Relaxed structures from a DFT study of di-sec-butylamine adsorbed on α-cristobalite SiO2(101) with 4.9 single silanols per nm²

They can include metastable forms and reference structures, such as a clean host or a free molecule. Learned potentials proposed many of the starting structures, and made any amorphous part.

A slab (C8H35NO64Si32), relaxed in r2SCAN+rVV10 with the first 40 atoms held:
140
Lattice="12.8567 0 0 -2.0524 12.6918 0 0 0 32" pbc="T T F"
H 7.08 2.814 5
H 3.353 5.987 5
H -0.375 9.16 5
H 8.755 12.333 5
H 1.73 0.184 5.474
H 10.859 3.357 5.474
H 7.132 6.53 5.474
H 3.405 9.703 5.474
O 5.86 1.102 6.332
O 2.133 4.275 6.332
O 11.262 7.448 6.332
O 7.535 10.621 6.332
Si 6.589 2.542 6.355
Si 2.862 5.715 6.355
Si -0.866 8.888 6.355
Si 8.264 12.061 6.355
Si 2.254 0.294 6.843
O 9.267 0.518 6.773
Si 11.383 3.467 6.843
O 5.539 3.691 6.773
Si 7.656 6.64 6.843
O 1.812 6.864 6.773
Si 3.929 9.813 6.843
O 10.941 10.037 6.773
O 0 2.816 6.898
O 9.129 5.989 6.898
O 5.402 9.162 6.898
O 1.675 12.335 6.898
Si 5.232 0.017 7.345
O 2.383 1.84 7.29
Si 1.505 3.19 7.345
O 11.512 5.013 7.29
Si 10.634 6.363 7.345
O 7.785 8.186 7.29
Si 6.907 9.536 7.345
O 4.058 11.358 7.29
O 7.806 2.577 7.414
O 4.078 5.75 7.414
O 0.351 8.923 7.414
O 9.48 12.096 7.414
Si 1.647 8.065 7.85
Si 9.104 1.718 7.854
O 10.407 2.673 7.864
Si 5.376 4.894 7.856
O 6.682 5.845 7.864
O 2.954 9.016 7.865
Si 10.783 11.24 7.851
O -0.774 12.197 7.862
O 5.263 0.663 8.82
O 1.535 3.832 8.823
O 10.641 6.992 8.83
O 6.944 10.157 8.831
O 1.413 7.497 9.343
O 8.91 1.141 9.353
O 5.171 4.35 9.365
O 10.617 10.673 9.354
O 0.057 2.17 10.217
O 1.785 11.655 10.222
Si 4.609 0.389 10.262
Si 0.856 3.58 10.258
O 9.205 5.343 10.291
Si 9.988 6.763 10.286
O 5.479 8.502 10.265
Si 6.279 9.913 10.277
O 3.574 1.582 10.606
O -0.155 4.788 10.599
O 8.98 7.979 10.62
O 5.255 11.124 10.581
Si 9.378 1.345 10.89
Si 5.64 4.533 10.906
Si 1.925 7.674 10.867
Si -1.762 10.894 10.886
O 3.395 7.036 11.027
O 10.859 0.748 11.132
O 7.112 3.913 11.121
O -0.291 10.29 11.153
O 9.479 2.908 11.28
O 2.071 9.235 11.272
O -1.657 12.462 11.265
O 5.768 0.401 11.386
Si 12.402 1.138 11.363
O 2.011 3.568 11.392
Si 8.653 4.292 11.401
O 5.747 6.084 11.351
O 11.165 6.779 11.393
Si 4.912 7.466 11.381
O 7.433 9.922 11.41
Si 1.266 10.631 11.373
Si 3.335 2.708 11.745
O 8.349 0.542 11.85
O 4.597 3.715 11.839
Si -0.382 5.905 11.753
O 0.893 6.896 11.84
Si 8.787 9.104 11.776
O 10.038 10.125 11.83
Si 5.031 12.211 11.764
O -0.239 1.841 12.823
O 1.534 11.326 12.828
O 8.799 4.928 12.887
O 5.094 8.116 12.859
H 4.927 9.061 12.977
H 2.453 11.277 13.132
O 4.758 11.424 13.143
H 0.668 1.81 13.16
O 2.999 1.978 13.165
H 9.69 5.149 13.187
O -0.709 5.17 13.168
O 8.689 8.442 13.248
H 3.313 1.071 13.268
H -0.45 4.246 13.251
H 7.973 7.818 13.401
H 10.176 0.091 13.846
H 7.696 2.278 13.895
H 6.262 3.276 13.859
H 9.428 11.628 13.977
H 5.161 11.866 14.036
H 5.605 0.917 14.206
H 7.178 10.503 14.203
C 6.861 2.635 14.504
C 8.608 12.085 14.532
H 8.424 0.541 14.873
C 6.007 1.494 15.045
C 7.652 11.016 15.046
N 5.742 12.524 15.241
H 7.268 3.261 15.3
H 9.043 12.661 15.354
H 5.144 1.906 15.577
H 8.217 10.253 15.587
H 5.145 9.937 15.653
C 6.724 0.527 15.993
C 6.561 11.536 15.978
H 3.948 12.45 16.278
C 5.687 10.399 16.482
H 7.047 12.024 16.835
H 6.311 9.633 16.944
H 8.057 1.893 17.03
H 4.961 10.728 17.227
C 7.232 1.214 17.256
H 6.431 1.798 17.713
H 7.582 0.494 17.996

A slab (C8H35NO64Si32), relaxed in r2SCAN+rVV10 with the first 40 atoms held:
140
Lattice="12.8567 0 0 -2.0524 12.6918 0 0 0 32" pbc="T T F"
H 7.08 2.814 5
H 3.353 5.987 5
H -0.375 9.16 5
H 8.755 12.333 5
H 1.73 0.184 5.474
H 10.859 3.357 5.474
H 7.132 6.53 5.474
H 3.405 9.703 5.474
O 5.86 1.102 6.332
O 2.133 4.275 6.332
O 11.262 7.448 6.332
O 7.535 10.621 6.332
Si 6.589 2.542 6.355
Si 2.862 5.715 6.355
Si -0.866 8.888 6.355
Si 8.264 12.061 6.355
Si 2.254 0.294 6.843
O 9.267 0.518 6.773
Si 11.383 3.467 6.843
O 5.539 3.691 6.773
Si 7.656 6.64 6.843
O 1.812 6.864 6.773
Si 3.929 9.813 6.843
O 10.941 10.037 6.773
O 0 2.816 6.898
O 9.129 5.989 6.898
O 5.402 9.162 6.898
O 1.675 12.335 6.898
Si 5.232 0.017 7.345
O 2.383 1.84 7.29
Si 1.505 3.19 7.345
O 11.512 5.013 7.29
Si 10.634 6.363 7.345
O 7.785 8.186 7.29
Si 6.907 9.536 7.345
O 4.058 11.358 7.29
O 7.806 2.577 7.414
O 4.078 5.75 7.414
O 0.351 8.923 7.414
O 9.48 12.096 7.414
Si 9.103 1.72 7.851
O 10.41 2.669 7.866
Si 5.379 4.894 7.852
O 6.681 5.848 7.863
Si 1.65 8.064 7.854
O 2.952 9.02 7.863
Si 10.777 11.238 7.852
O -0.774 12.189 7.865
O 5.232 0.637 8.838
O 1.54 3.812 8.829
O 10.688 7.011 8.818
O 6.941 10.177 8.824
O 10.557 10.665 9.347
O 8.872 1.171 9.354
O 5.2 4.333 9.356
O 1.458 7.489 9.353
O 9.267 5.284 10.177
Si 10.016 6.721 10.245
O 5.451 8.516 10.206
Si 4.595 0.42 10.305
O 0.123 2.136 10.281
Si 0.892 3.559 10.281
Si 6.265 9.915 10.259
O 1.747 11.701 10.327
O -0.141 4.765 10.59
O 8.963 7.899 10.575
O 5.269 11.133 10.609
O 3.605 1.645 10.656
Si 9.39 1.343 10.877
Si 5.689 4.556 10.885
Si 1.927 7.696 10.891
Si 11.038 10.848 10.882
O 10.854 0.699 11.04
O 7.165 3.949 11.119
O 3.404 7.09 11.131
O -0.347 10.224 11.082
O 9.518 2.898 11.315
Si 8.716 4.299 11.347
O 5.804 6.124 11.261
O 2.033 9.259 11.275
O -1.715 12.401 11.306
O 5.784 0.422 11.405
Si 12.384 1.113 11.394
O 2.051 3.607 11.404
O 11.157 6.742 11.391
Si 4.945 7.487 11.358
O 7.42 9.881 11.393
Si 1.179 10.626 11.406
Si -0.372 5.881 11.741
Si 8.743 9.012 11.732
Si 3.39 2.782 11.8
O 0.885 6.893 11.836
O 10.001 10.024 11.822
Si 5.043 12.244 11.767
O 8.368 0.554 11.858
O 4.656 3.785 11.851
O 12.534 1.829 12.832
O 8.943 5.071 12.774
O 5.163 8.203 12.812
O 1.257 11.235 12.907
O -0.71 5.13 13.149
H 9.852 5.051 13.107
O 8.435 8.247 13.139
H -0.374 4.228 13.236
H 8.664 7.308 13.168
H 6.062 8.153 13.163
H 4.928 10.565 13.236
H 2.113 11.527 13.237
O 4.771 11.515 13.194
O 3.235 2.141 13.277
H 2.405 1.687 13.456
H 11.955 1.44 13.601
H 8.193 11.276 13.576
H 10.743 11.837 13.688
H 8.42 1.955 14.157
H 10.069 0.79 14.264
H 10.449 3.421 14.4
N 10.963 0.863 14.741
H 7.933 3.534 14.726
C 8.226 11.215 14.669
C 10.691 11.824 14.778
H 10.6 9.653 14.856
H 8.444 10.184 14.942
C 8.512 2.651 14.995
H -0.639 10.32 15.031
H 7.232 11.468 15.047
H -1.49 12.613 15.123
C 9.269 12.183 15.204
C 9.96 3.023 15.297
C -1.686 10.474 15.293
H -0.127 2.791 15.512
C 10.801 1.863 15.817
H 8.041 2.188 15.865
H 9.986 3.821 16.044
C 12.161 2.321 16.318
H 9.226 12.176 16.302
H 11.08 10.408 16.381
H 10.255 1.399 16.655
H -0.109 1.486 16.703
H 12.043 3.047 17.124

A slab (C8H35NO64Si32), relaxed in r2SCAN+rVV10 with the first 40 atoms held:
140
Lattice="12.8567 0 0 -2.0524 12.6918 0 0 0 32" pbc="T T F"
H 7.08 2.814 5
H 3.353 5.987 5
H -0.375 9.16 5
H 8.755 12.333 5
H 1.73 0.184 5.474
H 10.859 3.357 5.474
H 7.132 6.53 5.474
H 3.405 9.703 5.474
O 5.86 1.102 6.332
O 2.133 4.275 6.332
O 11.262 7.448 6.332
O 7.535 10.621 6.332
Si 6.589 2.542 6.355
Si 2.862 5.715 6.355
Si -0.866 8.888 6.355
Si 8.264 12.061 6.355
Si 2.254 0.294 6.843
O 9.267 0.518 6.773
Si 11.383 3.467 6.843
O 5.539 3.691 6.773
Si 7.656 6.64 6.843
O 1.812 6.864 6.773
Si 3.929 9.813 6.843
O 10.941 10.037 6.773
O 0 2.816 6.898
O 9.129 5.989 6.898
O 5.402 9.162 6.898
O 1.675 12.335 6.898
Si 5.232 0.017 7.345
O 2.383 1.84 7.29
Si 1.505 3.19 7.345
O 11.512 5.013 7.29
Si 10.634 6.363 7.345
O 7.785 8.186 7.29
Si 6.907 9.536 7.345
O 4.058 11.358 7.29
O 7.806 2.577 7.414
O 4.078 5.75 7.414
O 0.351 8.923 7.414
O 9.48 12.096 7.414
Si 5.378 4.889 7.848
Si 9.103 1.717 7.86
O 10.407 2.673 7.863
O 6.677 5.848 7.864
Si 1.654 8.065 7.856
O 2.953 9.023 7.862
Si 10.782 11.239 7.855
O -0.776 12.197 7.863
O 5.234 0.71 8.79
O 1.514 3.832 8.825
O 10.669 7.004 8.822
O 6.878 10.188 8.825
O 5.187 4.277 9.33
O 8.915 1.159 9.367
O 1.494 7.499 9.365
O 10.616 10.672 9.362
Si 4.553 0.49 10.225
O 9.148 5.39 10.233
Si 9.962 6.79 10.247
O 1.731 11.752 10.218
O -0.001 2.232 10.259
Si 0.82 3.629 10.261
O 5.399 8.604 10.3
Si 6.209 10.011 10.284
O 3.51 1.688 10.536
O 8.965 8.026 10.533
O -0.171 4.867 10.57
O 5.233 11.238 10.646
Si 9.346 1.394 10.915
Si 5.63 4.539 10.864
Si 1.92 7.755 10.911
Si 11.061 10.919 10.903
O 5.741 6.121 11.142
O 10.815 0.791 11.202
O 7.1 3.954 11.171
O 2.029 9.328 11.242
O -0.318 10.36 11.215
O 5.726 0.577 11.317
O 9.481 2.971 11.254
O 3.378 7.154 11.258
O -1.72 12.492 11.253
Si 12.364 1.178 11.396
O 1.965 3.642 11.406
Si 8.647 4.345 11.376
O 11.099 6.809 11.4
Si 4.945 7.499 11.398
O 7.413 9.995 11.373
Si 1.243 10.73 11.386
Si 3.299 2.775 11.72
Si -0.415 5.968 11.735
Si 8.731 9.126 11.698
O 4.56 3.786 11.818
O 0.833 6.989 11.839
O 10.001 10.117 11.836
Si 4.935 12.36 11.8
O 8.289 0.645 11.88
O 8.892 5.046 12.833
O 1.561 11.43 12.823
O -0.231 1.846 12.864
O 5.32 8.042 12.891
H 2.517 11.498 13.035
O 2.974 2.01 13.122
O -0.748 5.219 13.145
H 6.276 8.084 13.055
O 8.38 8.339 13.091
H 3.34 1.124 13.236
H 0.688 1.815 13.167
H 9.801 4.996 13.161
H 8.739 7.449 13.191
O 4.427 11.73 13.171
H -0.373 4.342 13.282
H 7.379 10.758 13.773
H 4.842 11.139 13.994
H 6.845 12.296 14.408
H 9.28 12.302 14.396
H 2.775 9.591 14.47
H 5.267 9.401 14.652
C 7.354 11.368 14.682
H 4.217 7.588 15.109
N 5.187 10.309 15.106
C 8.775 11.675 15.132
H 2.505 7.235 15.221
H 9.366 10.766 15.254
H 3.042 12.054 15.394
H 7.47 8.733 15.476
C 2.966 9.33 15.517
C 3.302 7.85 15.642
C 6.499 10.645 15.721
H 2.038 9.542 16.054
C 4.05 10.26 16.059
H 8.782 12.214 16.084
C 7.158 9.395 16.288
C 3.518 11.667 16.296
H 6.289 11.341 16.54
H 4.315 12.36 16.575
H 3.425 7.567 16.691
H 6.47 8.851 16.938
H 8.043 9.643 16.874
H 4.409 9.851 17.015
H 2.782 11.659 17.1

A slab (C8H35NO64Si32), relaxed in r2SCAN+rVV10 with the first 40 atoms held:
140
Lattice="12.8567 0 0 -2.0524 12.6918 0 0 0 32" pbc="T T F"
H 7.08 2.814 5
H 3.353 5.987 5
H -0.375 9.16 5
H 8.755 12.333 5
H 1.73 0.184 5.474
H 10.859 3.357 5.474
H 7.132 6.53 5.474
H 3.405 9.703 5.474
O 5.86 1.102 6.332
O 2.133 4.275 6.332
O 11.262 7.448 6.332
O 7.535 10.621 6.332
Si 6.589 2.542 6.355
Si 2.862 5.715 6.355
Si -0.866 8.888 6.355
Si 8.264 12.061 6.355
Si 2.254 0.294 6.843
O 9.267 0.518 6.773
Si 11.383 3.467 6.843
O 5.539 3.691 6.773
Si 7.656 6.64 6.843
O 1.812 6.864 6.773
Si 3.929 9.813 6.843
O 10.941 10.037 6.773
O 0 2.816 6.898
O 9.129 5.989 6.898
O 5.402 9.162 6.898
O 1.675 12.335 6.898
Si 5.232 0.017 7.345
O 2.383 1.84 7.29
Si 1.505 3.19 7.345
O 11.512 5.013 7.29
Si 10.634 6.363 7.345
O 7.785 8.186 7.29
Si 6.907 9.536 7.345
O 4.058 11.358 7.29
O 7.806 2.577 7.414
O 4.078 5.75 7.414
O 0.351 8.923 7.414
O 9.48 12.096 7.414
Si 9.102 1.72 7.848
O 10.409 2.67 7.866
Si 5.379 4.894 7.851
O 6.681 5.849 7.863
Si 1.649 8.063 7.854
O 2.952 9.019 7.864
Si 10.779 11.239 7.855
O -0.773 12.191 7.864
O 5.232 0.641 8.836
O 1.542 3.802 8.835
O 10.676 7.009 8.821
O 6.943 10.177 8.823
O 8.868 1.156 9.343
O 1.456 7.477 9.348
O 5.198 4.331 9.353
O 10.573 10.683 9.359
O 9.251 5.294 10.194
O 5.457 8.509 10.201
Si 4.586 0.416 10.297
O 0.105 2.137 10.287
Si 0.89 3.552 10.286
Si 10.009 6.726 10.255
Si 6.259 9.915 10.253
O 1.738 11.695 10.3
O -0.137 4.765 10.587
O 8.966 7.911 10.596
O 5.247 11.122 10.594
O 3.594 1.637 10.654
Si 9.382 1.331 10.865
Si 5.684 4.552 10.882
Si 1.926 7.684 10.885
Si 11.04 10.866 10.899
O 10.845 0.685 11.034
O 7.156 3.936 11.118
O 3.405 7.084 11.127
O -0.347 10.244 11.12
O 9.51 2.889 11.288
Si 8.706 4.289 11.349
O 5.806 6.12 11.258
O 2.032 9.251 11.253
O -1.718 12.415 11.344
O 5.77 0.411 11.402
Si 12.364 1.118 11.403
O 2.04 3.585 11.419
O 11.158 6.739 11.394
Si 4.947 7.481 11.354
O 7.41 9.9 11.391
Si 1.194 10.625 11.396
Si -0.373 5.873 11.742
Si 8.734 9.035 11.738
O 8.359 0.538 11.839
Si 3.391 2.77 11.805
O 4.643 3.79 11.843
O 0.884 6.887 11.836
O 9.992 10.045 11.829
Si 5.031 12.233 11.753
O 12.483 1.855 12.834
O 8.928 5.029 12.791
O 5.164 8.201 12.806
O 1.343 11.239 12.891
H 9.835 5.003 13.129
O -0.712 5.114 13.146
H -0.403 4.199 13.213
H 8.689 7.385 13.244
H 6.064 8.152 13.157
O 8.403 8.302 13.157
H 4.936 10.552 13.223
H 2.23 11.461 13.197
O 4.76 11.5 13.18
O 3.286 2.133 13.285
H 2.545 1.551 13.477
H 11.995 1.421 13.632
H 10.67 11.62 13.823
H 10.02 2.918 13.979
H 10.265 0.482 14.225
H 7.565 2.708 14.165
H 8.228 1.097 14.386
H 8.214 10.863 14.397
H 0.018 12.306 14.696
N 11.053 0.762 14.806
C 8.197 2.1 14.815
H 0.961 0.99 14.864
C 10.799 11.74 14.902
C 9.585 2.711 14.963
C -0.883 12.662 15.197
H 11.012 10.74 15.292
C 8.401 11.149 15.436
H 12.252 3.15 15.451
H 9.507 3.673 15.476
C 9.479 12.222 15.496
C 10.568 1.823 15.72
H 7.704 2.027 15.787
H 7.463 11.509 15.865
H 8.703 10.249 15.973
H 1.375 0.014 16.269
C 11.747 2.616 16.26
H 9.655 12.493 16.544
H 10.037 1.356 16.565
H 12.48 1.972 16.746
H 11.405 3.351 16.99

The free adsorbate (C8H19N), relaxed in r2SCAN+rVV10:
28
C8H19N
C -1.149 2.548 -1.103
C -1.981 1.404 -0.534
C -1.234 0.458 0.411
C -0.757 1.167 1.682
N -0.171 -0.218 -0.336
C 0.62 -1.216 0.384
C -0.267 -2.353 0.869
C 1.708 -1.751 -0.546
C 2.684 -0.692 -1.043
H -0.322 2.184 -1.717
H -0.735 3.184 -0.318
H -1.762 3.182 -1.745
H -2.379 0.805 -1.358
H -2.838 1.816 0.006
H -1.953 -0.313 0.705
H 0.033 1.888 1.459
H -1.58 1.703 2.161
H -0.359 0.457 2.408
H 0.46 0.49 -0.693
H 1.131 -0.779 1.263
H 0.344 -3.147 1.302
H -0.974 -2.028 1.634
H -0.835 -2.766 0.032
H 1.222 -2.24 -1.397
H 2.26 -2.523 -0.003
H 3.509 -1.148 -1.593
H 3.114 -0.13 -0.209
H 2.209 0.02 -1.721
